Relaxed surfaces of LuCo3Be2 (P6/mmm)

Miller indices refer to the conventional cell with roughly a = 4.8 Å, c = 3.5 Å. A slab's termination, or an adsorbate's site, needn't be the most stable one. Unless it was free, the lattice is the bulk crystal's, which may come from another functional.

A (10-10) slab (6 Be, 9 Co and 3 Lu atoms, net moment 6.3 μB), relaxed in PBEsol with the first 6 atoms held:
18
Lattice="3.428 0 0 0 4.8294 0 0 0 26.3929" pbc="T T F"
Co 1.714 0 11.802
Lu 0 2.415 11.802
Be 0 0 13.196
Co 1.714 1.207 13.894
Co 1.714 3.622 13.894
Be 0 2.415 14.591
Lu 0 0 7.725
Co 1.714 2.415 7.703
Be 0 2.415 9.059
Co 1.714 1.185 9.682
Co 1.714 3.644 9.682
Be 0 0 10.446
Lu 0 0 15.982
Co 1.714 2.415 16.004
Be 0 2.415 17.586
Co 1.714 1.154 17.979
Co 1.714 3.676 17.979
Be 0 0 18.722

A (0001) slab (6 Be, 9 Co and 3 Lu atoms, net moment 6.4 μB), relaxed in PBEsol with the first 6 atoms held:
18
Lattice="4.8294 0 0 -2.4147 4.1823 0 0 0 23.81" pbc="T T F"
Lu 0 0 11.048
Be 2.415 1.394 11.048
Be 0 2.788 11.048
Co 2.415 0 12.762
Co -1.207 2.091 12.762
Co 1.207 2.091 12.762
Be 2.415 1.394 7.688
Be 0 2.788 7.688
Lu 0 0 7.88
Co 2.415 0 9.318
Co -1.207 2.091 9.318
Co 1.207 2.091 9.318
Lu 0 0 14.535
Be 2.415 1.394 14.482
Be 0 2.788 14.482
Co 2.415 0 16.184
Co -1.207 2.091 16.184
Co 1.207 2.091 16.184

A (11-21) slab (24 Be, 36 Co and 12 Lu atoms, net moment 21.7 μB), relaxed in PBEsol:
72
Lattice="5.9223 0 0 -0.0304 11.8446 0 0 0 27.0846" pbc="T T F"
Co 5.801 0.12 7.788
Be 0.204 9.919 8.498
Be 1.899 11.616 8.502
Be 0.196 4.006 8.556
Be 1.896 5.716 8.552
Co 0.955 1.848 8.75
Lu 3.923 1.983 8.738
Lu 3.941 7.9 8.746
Co 4.071 4.945 8.789
Co 0.98 7.755 8.79
Co 4.057 10.869 8.75
Co 2.06 3.855 9.56
Co 2.073 9.742 9.554
Co 2.949 0.017 10.516
Co 5.898 2.978 10.531
Co 2.966 5.941 10.513
Co 5.882 8.861 10.501
Lu 0.066 5.841 10.613
Lu 0.052 11.765 10.583
Be 1.926 1.978 10.713
Be 3.943 3.977 10.712
Be 1.927 7.883 10.713
Be 3.927 9.912 10.711
Co 3.954 1.958 11.547
Co 3.945 7.885 11.554
Be 0.054 1.926 12.458
Be 3.983 5.868 12.472
Be 0.038 7.848 12.471
Be 3.965 11.783 12.455
Co 2.021 0.924 12.599
Lu 1.971 3.942 12.625
Co 4.988 3.9 12.608
Co 2.008 6.847 12.608
Co 4.971 9.817 12.598
Lu 1.953 9.866 12.612
Co 0.012 5.899 13.55
Co -0.012 11.822 13.535
Lu 3.982 1.935 14.459
Co 0.965 1.977 14.477
Co 3.932 4.953 14.485
Co 0.951 7.904 14.487
Lu 3.969 7.855 14.473
Co 3.914 10.874 14.476
Be 1.97 0.009 14.613
Be 5.899 3.951 14.626
Be 1.957 5.939 14.63
Be 5.884 9.874 14.613
Co 1.999 3.919 15.537
Co 1.977 9.837 15.53
Be 2.01 1.9 16.373
Be 4.026 3.899 16.372
Be 1.996 7.809 16.374
Be 3.995 9.838 16.372
Lu 5.886 0.036 16.472
Lu 5.87 5.957 16.502
Co 0.055 2.899 16.553
Co 3.004 5.86 16.569
Co 0.04 8.86 16.583
Co 2.956 11.78 16.572
Co 3.893 2.022 17.525
Co 3.849 7.979 17.53
Co 1.882 0.932 18.296
Lu 2.03 3.894 18.346
Co 4.998 4.029 18.335
Co 1.866 6.853 18.335
Lu 1.982 9.821 18.338
Co 4.942 9.966 18.295
Be 4.056 0.161 18.533
Be 5.757 1.871 18.528
Be 4.023 6.105 18.582
Be 5.719 7.803 18.587
Co 0.151 5.757 19.297

A (10-11) slab (8 Be, 12 Co and 4 Lu atoms, net moment 8 μB), relaxed in PBEsol with the first 8 atoms held:
24
Lattice="4.8294 0 0 2.4147 5.4077 0 0 0 24.9612" pbc="T T F"
Co 2.415 3.26 10.713
Be 4.829 0.017 11.155
Co 1.207 1.642 12.039
Co 3.622 1.642 12.039
Lu 4.829 4.346 12.039
Be 2.415 3.268 12.922
Co 4.829 0.025 13.364
Be 4.829 2.19 13.806
Be 4.829 4.285 7.748
Co 2.415 1.072 8.225
Be 2.415 3.351 8.399
Co 3.605 4.894 9.369
Co 6.054 4.894 9.369
Lu 4.829 2.167 9.455
Be 2.415 1.082 10.33
Lu 2.415 1.115 14.663
Co 3.618 3.811 14.691
Co 6.04 3.811 14.691
Be 4.829 0.066 15.541
Co 4.829 2.25 16.069
Be 4.829 4.438 16.412
Co 1.225 0.663 17.24
Co 3.605 0.663 17.24
Lu 2.415 3.307 17.206

A (20-21) slab (24 Be, 36 Co and 12 Lu atoms, net moment 24 μB), relaxed in PBEsol:
72
Lattice="8.3862 0 0 -2.7811 9.2497 0 0 0 25.9513" pbc="T T F"
Lu 5.44 9.199 7.873
Be 1.51 8.026 8.156
Be 2.663 3.314 8.287
Co 0.674 2.639 8.605
Co 4.746 2.635 8.582
Co 4.008 5.053 8.594
Co 5.618 0.481 8.659
Co 3.569 7.327 8.664
Co -0.621 7.466 8.656
Be 6.884 2.292 8.842
Be 5.673 6.507 8.782
Lu 2.837 0.812 9.413
Lu 1.358 5.492 9.466
Be 5.762 4.248 9.706
Co -2.13 8.18 10.231
Be 4.122 8.82 10.193
Co -0.026 1.243 10.253
Co -0.611 3.617 10.318
Co 3.554 3.593 10.307
Co -1.308 5.898 10.314
Co 2.053 8.173 10.263
Be 1.475 2.904 10.58
Be -0.023 7.633 10.71
Lu 5.595 1.75 11.233
Lu 4.274 6.261 11.178
Be 1.447 0.396 11.699
Be -0.005 5.067 11.897
Co 6.276 4.412 12.013
Co 2.83 2.104 12.092
Co 2.092 4.412 12.067
Co 1.421 6.722 12.089
Co 0.765 9.072 12.12
Co 4.978 9.054 12.137
Be 2.87 8.39 12.286
Be 4.168 3.813 12.451
Lu 0.049 2.505 12.934
Lu -1.396 7.176 13.018
Be 2.871 5.868 13.5
Be 4.169 1.291 13.665
Co 2.06 0.626 13.815
Co 6.273 0.609 13.831
Co 5.618 2.959 13.863
Co 0.763 5.268 13.938
Co 4.946 5.269 13.884
Co 4.209 7.576 13.859
Be -1.342 4.614 14.054
Be 8.373 0.035 14.252
Lu 1.444 7.931 14.718
Lu 2.765 3.42 14.773
Be 7.061 2.047 15.241
Be 5.564 6.777 15.372
Co -0.04 3.783 15.638
Co -0.737 6.064 15.634
Co 3.484 6.087 15.645
Co 0.782 1.5 15.72
Co 4.986 1.507 15.689
Co -1.322 8.438 15.699
Be 2.917 0.86 15.758
Be 1.277 5.432 16.245
Lu 5.68 4.189 16.485
Lu 4.202 8.869 16.539
Be 0.155 7.389 17.109
Be 1.365 3.173 17.169
Co 7.659 2.215 17.296
Co 3.47 2.354 17.287
Co -2.022 7.042 17.346
Co 1.421 9.2 17.293
Co 3.031 4.628 17.357
Co 2.293 7.046 17.37
Be 4.376 6.366 17.664
Be 5.529 1.655 17.795
Lu 1.598 0.482 18.079

A (11-20) slab (10 Be, 15 Co and 5 Lu atoms, net moment 9.3 μB), relaxed in PBEsol with the first 12 atoms held:
30
Lattice="3.428 0 0 0 8.3647 0 0 0 26.1061" pbc="T T F"
Co 1.714 2.091 11.242
Co 1.714 6.274 11.242
Lu 0 0 12.449
Be 0 2.788 12.449
Co 1.714 4.182 12.449
Be 0 5.576 12.449
Co 1.714 2.091 13.657
Co 1.714 6.274 13.657
Co 1.714 0 14.864
Be 0 1.394 14.864
Lu 0 4.182 14.864
Be 0 6.971 14.864
Be 0 2.879 7.637
Be 0 5.486 7.637
Co 1.714 4.182 7.787
Lu 0 0 7.852
Co 1.714 2.091 8.767
Co 1.714 6.274 8.767
Co 1.714 0 10.036
Be 0 1.437 10.064
Lu 0 4.182 10.061
Be 0 6.927 10.064
Co 1.714 2.059 16.097
Co 1.714 6.306 16.097
Lu 0 0 17.253
Be 0 2.873 17.279
Co 1.714 4.182 17.328
Be 0 5.492 17.279
Co 1.714 2.023 18.319
Co 1.714 6.342 18.319

A (30-31) slab (32 Be, 48 Co and 16 Lu atoms, net moment 31 μB), relaxed in PBEsol:
96
Lattice="9.6587 0 0 2.4147 11.102 0 0 0 25.5713" pbc="T T F"
Co 2.41 1.965 7.929
Be 7.22 6.802 8.23
Be 4.729 10.603 8.261
Lu 4.836 3.22 8.407
Lu 9.635 3.166 8.442
Be 2.417 6.638 8.407
Co 3.671 8.588 8.361
Co 8.513 8.639 8.374
Co 10.815 8.571 8.365
Co 5.984 8.687 8.375
Be 9.709 10.566 8.425
Co 2.408 4.527 8.862
Co 7.231 4.797 9.012
Be 2.382 10.182 9.234
Be 7.305 10.121 9.416
Co 3.656 0.83 9.472
Co 1.18 0.878 9.525
Co 6.059 0.853 9.611
Co 8.426 0.872 9.641
Be 7.221 2.643 9.572
Lu 9.601 6.368 9.615
Lu 4.876 6.387 9.653
Be 2.465 2.609 9.88
Co 7.239 7.941 10.182
Co 2.421 8.004 10.188
Be 2.392 5.868 10.695
Co 1.171 4.035 10.831
Co 6.015 3.981 10.825
Co 8.466 3.96 10.818
Co 3.663 4.076 10.842
Lu 4.816 9.611 10.81
Be 4.747 2.14 10.872
Be 7.256 5.825 10.937
Lu 9.684 9.528 10.885
Be 9.718 2.119 10.953
Co 2.413 11.063 11.438
Co 4.834 0.014 11.462
Lu 7.222 1.634 12.123
Co 3.613 7.112 12.106
Co 10.881 7.143 12.124
Be 7.204 9.025 12.117
Be 4.893 5.3 12.228
Be 9.603 5.326 12.155
Co 6.039 7.173 12.164
Co 8.441 7.191 12.176
Be 2.472 8.976 12.216
Lu 2.425 1.566 12.286
Co 4.822 3.164 12.773
Co 9.666 3.211 12.798
Be 9.595 1.075 13.344
Lu 2.404 4.809 13.285
Be 4.885 1.049 13.417
Lu 7.266 4.741 13.448
Be 4.772 8.502 13.356
Co 6.021 10.334 13.447
Co 8.462 10.286 13.396
Co 10.864 10.304 13.408
Be 9.699 8.453 13.454
Co 3.631 10.365 13.465
Co 4.831 6.415 14.133
Co 9.654 6.361 14.109
Be 7.232 0.55 14.634
Be 4.77 4.256 14.618
Co 1.166 2.3 14.729
Co 3.658 2.34 14.74
Co 8.473 2.395 14.746
Be 9.741 4.236 14.699
Lu 7.219 7.949 14.686
Co 6.022 2.415 14.754
Lu 2.428 7.866 14.761
Be 2.437 0.507 14.877
Co 4.823 9.473 15.383
Co 9.664 9.536 15.39
Be 2.364 3.766 15.691
Co 6.062 5.503 15.931
Lu 12.027 11.09 15.918
Lu 4.887 0.007 15.956
Be 7.267 3.732 16
Co 3.649 5.497 16.047
Co 8.429 5.522 15.96
Co 10.832 5.545 16.099
Be 9.598 7.356 16.155
Be 4.862 7.295 16.337
Co 7.258 1.579 16.559
Co 2.422 1.848 16.709
Lu 4.853 3.209 17.129
Be 7.193 6.911 17.146
Lu 9.652 3.156 17.164
Co 8.39 8.838 17.198
Co 10.918 8.79 17.197
Co 3.573 8.889 17.21
Co 6.088 8.906 17.207
Be 4.827 10.84 17.164
Be 2.515 6.874 17.31
Be 9.683 10.675 17.341
Co 2.419 4.41 17.642

A (21-32) slab (18 Be, 27 Co and 9 Lu atoms, net moment 17.6 μB), relaxed in PBEsol with the first 18 atoms held:
54
Lattice="5.9223 0 0 1.9539 10.061 0 0 0 25.3109" pbc="T T F"
Be 5.892 9.296 11.106
Co 1.961 0.203 11.3
Co 5.9 5.234 11.3
Be 5.907 1.171 11.493
Lu 1.954 3.107 11.881
Co 4.915 3.107 11.881
Be 3.923 5.042 12.268
Co 3.931 0.98 12.462
Co 1.946 6.01 12.462
Be 5.892 6.978 12.655
Lu 1.939 8.914 13.043
Co 4.9 8.914 13.043
Be 1.954 0.789 13.43
Co 5.9 1.756 13.624
Co 3.915 6.787 13.624
Be 3.923 2.724 13.817
Co 2.931 4.66 14.205
Lu 5.892 4.66 14.205
Be 2.017 2.013 7.742
Co 4.088 7.767 7.919
Co 5.883 2.896 7.997
Be 3.81 3.764 7.983
Lu 5.952 5.768 8.482
Co 3.054 5.852 8.516
Be 2.05 7.879 8.741
Co 1.928 3.747 8.943
Co 5.836 8.611 9.045
Be 3.797 9.686 8.997
Co 0.962 1.543 9.538
Lu 3.934 1.523 9.622
Be 5.919 3.478 10.017
Co 3.949 4.436 10.119
Co 1.912 9.507 10.144
Be 1.983 5.41 10.386
Lu 3.916 7.392 10.737
Co 6.907 7.356 10.691
Be 1.932 6.58 14.595
Co 1.95 2.534 14.776
Co 5.878 7.558 14.829
Be 3.913 8.541 14.941
Lu 3.954 0.4 15.307
Co 0.97 0.411 15.411
Be 5.868 2.373 15.667
Co 3.873 3.339 15.985
Co 1.985 8.273 16.017
Be 1.892 4.317 16.09
Lu 3.925 6.23 16.487
Co 6.754 6.184 16.488
Co 5.85 4.089 16.999
Be 5.995 8.282 16.97
Co 3.954 9.189 16.993
Be 7.73 9.962 17.307
Lu 1.921 1.953 17.483
Co 4.937 1.964 17.496

A (21-30) slab (28 Be, 42 Co and 14 Lu atoms, net moment 26.9 μB), relaxed in PBEsol:
84
Lattice="6.856 0 0 0 12.7773 0 0 0 26.3055" pbc="T T F"
Co 1.752 11.023 7.798
Lu 0.022 4.382 7.946
Be 0.009 1.515 8.14
Be 3.43 2.1 8.282
Co 1.917 0.467 8.456
Co 4.967 0.507 8.548
Co 5.557 6.838 8.53
Co 1.281 6.879 8.535
Be 6.809 12.082 8.534
Be 3.489 11.743 8.86
Co 1.563 2.626 9.243
Lu 3.371 9.016 9.238
Co 5.301 2.641 9.265
Lu 6.827 9.23 9.293
Be 3.418 6.183 9.473
Be 3.428 3.711 9.889
Co 1.641 5.001 9.974
Co 5.214 5.001 9.955
Co 1.616 11.354 9.97
Co 5.243 11.438 9.975
Be 6.85 6.431 10.098
Be 0.002 3.623 10.485
Co 1.823 7.322 10.727
Co 5.014 7.333 10.711
Lu 0.016 0.874 10.798
Lu 3.426 0.95 10.838
Be 3.435 10.951 11.175
Be 6.852 10.957 11.445
Co 5.143 9.578 11.545
Co 1.82 3.208 11.553
Co 5.044 3.213 11.571
Co 1.705 9.572 11.579
Be 6.849 8.139 11.818
Be 3.422 8.246 11.897
Lu 3.429 5.485 12.271
Co 1.761 11.862 12.351
Co 5.095 11.87 12.351
Lu 0.009 5.427 12.491
Be 0.005 2.731 12.787
Be 3.427 2.768 12.984
Co 5.145 1.367 13.15
Co 5.136 7.757 13.147
Co 1.717 1.371 13.156
Co 1.708 7.758 13.159
Be -0.001 12.747 13.321
Be 3.433 0.007 13.518
Lu 3.437 10.088 13.815
Co 1.667 3.645 13.954
Co 5.189 3.653 13.955
Lu 0.001 10.031 14.034
Be 6.85 7.27 14.408
Be 3.421 7.376 14.487
Co 5.133 5.944 14.726
Co 1.616 12.302 14.735
Co 1.715 5.938 14.76
Co 5.248 12.307 14.753
Be 3.424 4.558 14.861
Be 0.007 4.564 15.131
Lu 6.854 1.788 15.468
Lu 3.444 1.864 15.508
Co 1.586 8.182 15.594
Co 5.251 8.193 15.578
Be 3.43 11.892 15.821
Be 3.422 9.084 16.208
Co 1.815 4.077 16.33
Co 5.044 4.161 16.336
Co 5.069 10.515 16.332
Co 1.786 10.514 16.35
Be 0 11.804 16.416
Be 6.846 9.332 16.832
Co 1.873 0.097 17.04
Lu 3.399 6.285 17.012
Co 4.991 0.112 17.063
Lu 6.799 6.499 17.067
Be 0.061 3.772 17.445
Co 1.539 2.231 17.757
Co 5.345 2.271 17.849
Be 3.381 3.433 17.771
Co 4.709 8.637 17.771
Co 2.129 8.678 17.776
Be 0.002 0.638 18.023
Be 3.437 1.223 18.165
Lu 3.45 11.134 18.36
Co 5.18 4.493 18.508

A (21-31) slab (16 Be, 24 Co and 8 Lu atoms, net moment 15.8 μB), relaxed in PBEsol with the first 19 atoms held:
48
Lattice="5.9223 0 0 1.9994 8.1443 0 0 0 26.2455" pbc="T T F"
Be 3.984 7.679 10.97
Co 2.007 6.722 11.209
Be 5.953 5.764 11.448
Lu 1.999 3.849 11.927
Co 4.961 3.849 11.927
Co 5.96 7.921 11.927
Be 3.968 1.934 12.405
Co 1.992 0.976 12.644
Be 0.015 0.018 12.884
Co 5.945 2.175 13.362
Lu 3.984 6.247 13.362
Co 6.945 6.247 13.362
Be 5.953 4.332 13.841
Co 3.976 3.375 14.08
Be 1.999 2.417 14.319
Co 1.007 0.502 14.798
Lu 3.968 0.502 14.798
Co 2.007 4.574 14.798
Be 2.015 6.731 15.276
Co 5.798 0.587 7.743
Lu 3.955 4.782 7.821
Co 6.911 4.897 7.801
Be 6.131 2.758 8.027
Be 1.917 1.08 8.435
Co 4.087 1.9 8.462
Co 2.109 3.186 8.979
Co 2.948 7.228 9.028
Lu 5.931 7.238 9.116
Be 1.98 5.306 9.628
Co 5.923 4.312 9.708
Be 3.974 3.339 10.108
Co 2.961 1.428 10.456
Lu 5.977 1.457 10.495
Co 3.968 5.523 10.473
Co 5.996 5.787 15.57
Be 4 4.801 15.703
Lu 5.981 2.894 16.153
Co 2.992 2.913 16.257
Co 3.942 6.928 16.286
Co 5.809 0.019 16.878
Be 1.899 0.854 16.956
Be 5.839 7.284 17.296
Co 5.038 5.202 17.538
Co 3.99 1.285 17.583
Lu 2.07 5.342 17.593
Co 2.01 2.594 18.233
Be 4.213 3.29 18.219
Be 5.964 1.532 18.406

A (11-22) slab (32 Be, 48 Co and 16 Lu atoms, net moment 32.9 μB), relaxed in PBEsol:
96
Lattice="8.3647 0 0 0 11.8447 0 0 0 26.4215" pbc="T T F"
Co 2.034 0.021 7.835
Co 6.331 0.021 7.835
Be 2.956 9.84 8.301
Be 5.408 9.84 8.301
Co 0 0.927 8.408
Be 2.933 3.955 8.427
Be 5.432 3.955 8.427
Co 0 6.993 8.437
Lu 0 9.921 8.446
Lu 0 3.754 8.483
Co 2.084 1.984 9
Co 6.281 1.984 9
Co 1.971 7.941 9.076
Co 6.394 7.941 9.076
Be 1.416 5.845 9.646
Be 6.949 5.845 9.646
Lu 4.182 0.01 9.72
Co 4.182 2.934 9.742
Co 4.182 8.835 9.719
Be 1.412 0.033 9.84
Be 6.953 0.033 9.84
Lu 4.182 6.01 9.816
Co 2.082 3.91 10.395
Co 6.283 3.91 10.395
Co 2.093 9.854 10.366
Co 6.272 9.854 10.366
Be 2.773 1.911 11.12
Be 5.591 1.911 11.12
Co 0 4.883 11.086
Lu 0 7.794 11.123
Co 0 10.817 11.139
Lu 0 1.935 11.217
Be 2.754 7.916 11.154
Be 5.611 7.916 11.154
Co 2.093 5.894 11.785
Co 6.272 5.894 11.785
Co 2.1 11.79 11.883
Co 6.264 11.79 11.883
Be 1.398 9.775 12.448
Be 6.967 9.775 12.448
Co 4.182 0.968 12.528
Lu 4.182 3.913 12.498
Be 1.393 3.95 12.524
Be 6.971 3.95 12.524
Co 4.182 6.888 12.487
Lu 4.182 9.89 12.503
Co 2.095 1.974 13.201
Co 6.269 1.974 13.201
Co 2.087 7.841 13.221
Co 6.278 7.841 13.221
Co 0 2.927 13.934
Lu 0 5.902 13.923
Be 2.789 5.865 13.898
Be 5.576 5.865 13.898
Co 0 8.847 13.893
Lu 0 11.77 13.919
Be 2.785 0.039 13.974
Be 5.58 0.039 13.974
Co 2.082 9.87 14.538
Co 6.283 9.87 14.538
Co 2.089 3.921 14.637
Co 6.275 3.921 14.637
Lu 4.182 7.88 15.205
Be 1.429 1.899 15.268
Be 6.936 1.899 15.268
Lu 4.182 2.021 15.299
Co 4.182 4.932 15.335
Be 1.409 7.904 15.302
Be 6.956 7.904 15.302
Co 4.182 10.842 15.283
Co 2.101 5.905 16.026
Co 6.264 5.905 16.026
Co 2.09 11.806 16.056
Co 6.275 11.806 16.056
Lu 0 3.805 16.605
Be 2.771 9.781 16.582
Be 5.594 9.781 16.582
Co 0 0.98 16.702
Co 0 6.881 16.679
Lu 0 9.805 16.701
Be 2.766 3.97 16.775
Be 5.598 3.97 16.775
Co 2.211 1.873 17.346
Co 6.153 1.873 17.346
Co 2.099 7.831 17.421
Co 6.266 7.831 17.421
Lu 4.182 6.061 17.939
Co 4.182 2.822 17.984
Be 1.249 5.86 17.995
Be 7.115 5.86 17.995
Co 4.182 8.888 18.013
Lu 4.182 11.738 17.975
Be 1.226 11.819 18.121
Be 7.139 11.819 18.121
Co 2.148 9.794 18.586
Co 6.216 9.794 18.586

A (10-12) slab (28 Be, 42 Co and 14 Lu atoms, net moment 29.8 μB), relaxed in PBEsol:
84
Lattice="9.0399 0 0 0 9.6587 0 0 0 26.3419" pbc="T T F"
Co 0.478 7.208 7.703
Lu 5.347 7.257 7.883
Be 3.945 0.217 8.241
Be 3.81 4.728 8.256
Co 7.597 1.218 8.454
Co 7.622 3.597 8.523
Co 7.773 6.007 8.518
Co 7.802 8.472 8.487
Be 2.95 2.43 8.636
Be 2.513 7.179 8.659
Co 5.814 4.848 9.159
Co 5.859 9.615 9.225
Lu 1.313 0.003 9.267
Lu 1.222 4.78 9.297
Be 8.923 2.347 9.765
Be 0.099 7.249 9.765
Co 3.903 6.046 9.92
Co 3.886 8.46 9.881
Co 3.83 1.17 10.068
Co 3.842 3.669 10.065
Be 7.821 0.101 10.278
Be 7.697 4.765 10.342
Co 1.928 2.408 10.709
Lu 6.336 2.393 10.736
Co 1.998 7.249 10.819
Lu 6.582 7.268 10.865
Be 5.234 4.89 11.305
Be 5.136 9.59 11.353
Co 0.048 1.209 11.644
Co 0.016 3.609 11.596
Co 0.037 6.015 11.579
Co 0.047 8.473 11.583
Be 3.983 7.284 11.765
Be 3.824 2.403 11.881
Co 7.114 0.014 12.356
Co 7.127 4.813 12.447
Lu 2.625 4.879 12.351
Lu 2.592 9.636 12.426
Be 1.377 2.461 12.865
Be 1.262 7.242 12.913
Co 5.16 3.633 13.132
Co 5.185 1.207 13.171
Co 5.185 6.037 13.171
Co 5.209 8.44 13.21
Be 0.068 4.832 13.429
Be 8.993 9.613 13.477
Lu 7.778 2.438 13.916
Co 3.242 7.26 13.895
Co 3.256 2.401 13.986
Lu 7.745 7.194 13.991
Be 6.546 0.011 14.461
Be 6.386 4.789 14.577
Co 1.281 1.206 14.698
Co 1.314 8.465 14.746
Co 1.283 3.601 14.759
Co 1.292 6.059 14.763
Be 5.234 2.484 14.989
Be 5.136 7.183 15.037
Lu 3.788 4.806 15.477
Co 8.372 4.824 15.523
Lu 4.033 0.022 15.606
Co 8.442 0.006 15.633
Be 2.672 7.308 16
Be 2.549 2.313 16.064
Co 6.539 1.245 16.274
Co 6.527 8.404 16.277
Co 6.467 6.028 16.422
Co 6.484 3.613 16.461
Be 1.447 0.068 16.577
Be 1.231 4.825 16.577
Lu 0.108 7.294 17.045
Lu 0.017 2.412 17.075
Co 4.511 2.459 17.117
Co 4.556 7.225 17.183
Be 7.857 4.894 17.683
Be 7.42 9.644 17.706
Co 2.597 6.066 17.824
Co 2.747 8.476 17.819
Co 2.773 1.197 17.888
Co 2.568 3.601 17.855
Be 6.425 2.198 18.101
Be 6.559 7.346 18.086
Lu 5.023 4.816 18.459
Co 0.852 4.866 18.639

A (0001) slab (24 Be, 36 Co and 12 Lu atoms, net moment 25.5 μB), relaxed in PBEsol:
72
Lattice="4.8294 0 0 0 16.7294 0 0 0 25.5241" pbc="T T F"
Be 2.415 9.752 7.733
Be 0 10.854 7.699
Be 0 14.042 7.653
Be 2.415 15.297 7.661
Lu 0 0.134 7.917
Lu 2.415 12.52 7.888
Co 0 12.517 9.226
Co 2.415 0.106 9.264
Co 1.234 10.417 9.331
Co 3.595 10.417 9.331
Co 1.205 14.695 9.273
Co 3.624 14.695 9.273
Co 1.216 2.156 9.381
Co 3.613 2.156 9.381
Co 0 4.183 9.37
Co 1.206 6.236 9.367
Co 3.623 6.236 9.367
Co 2.415 8.267 9.373
Be 0 13.942 10.945
Lu 2.415 4.19 11.03
Lu 0 8.343 10.95
Be 0 11.147 10.993
Be 2.415 15.38 10.985
Lu 0 0.031 11.135
Be 2.415 1.412 11.077
Be 0 2.819 11.105
Be 0 5.567 11.097
Be 2.415 6.916 11.097
Be 2.415 9.728 11.05
Lu 2.415 12.566 11.087
Co 1.208 10.464 12.712
Co 3.622 10.464 12.712
Co 0 12.556 12.685
Co 1.201 14.643 12.689
Co 3.629 14.643 12.689
Co 1.208 2.099 12.812
Co 3.622 2.099 12.812
Co 0 4.191 12.839
Co 1.201 6.278 12.835
Co 3.629 6.278 12.835
Co 2.415 8.361 12.767
Co 2.415 16.726 12.757
Lu 2.415 4.201 14.437
Lu 0 8.396 14.389
Be 2.415 9.777 14.447
Be 0 11.184 14.42
Be 0 13.932 14.427
Be 2.415 15.28 14.427
Be 2.415 1.364 14.474
Be 0 2.782 14.531
Be 2.415 7.016 14.539
Lu 2.415 12.555 14.494
Be 0 5.577 14.579
Lu 0 16.708 14.574
Co 1.216 10.521 16.143
Co 3.613 10.521 16.143
Co 1.234 2.052 16.193
Co 3.595 2.052 16.193
Co 0 12.547 16.155
Co 1.206 14.601 16.157
Co 3.623 14.601 16.157
Co 2.415 16.631 16.151
Co 0 4.153 16.298
Co 1.205 6.33 16.251
Co 3.624 6.33 16.251
Co 2.415 8.47 16.26
Lu 2.415 4.155 17.636
Lu 0 8.498 17.607
Be 2.415 1.387 17.791
Be 0 2.489 17.825
Be 0 5.677 17.871
Be 2.415 6.932 17.863
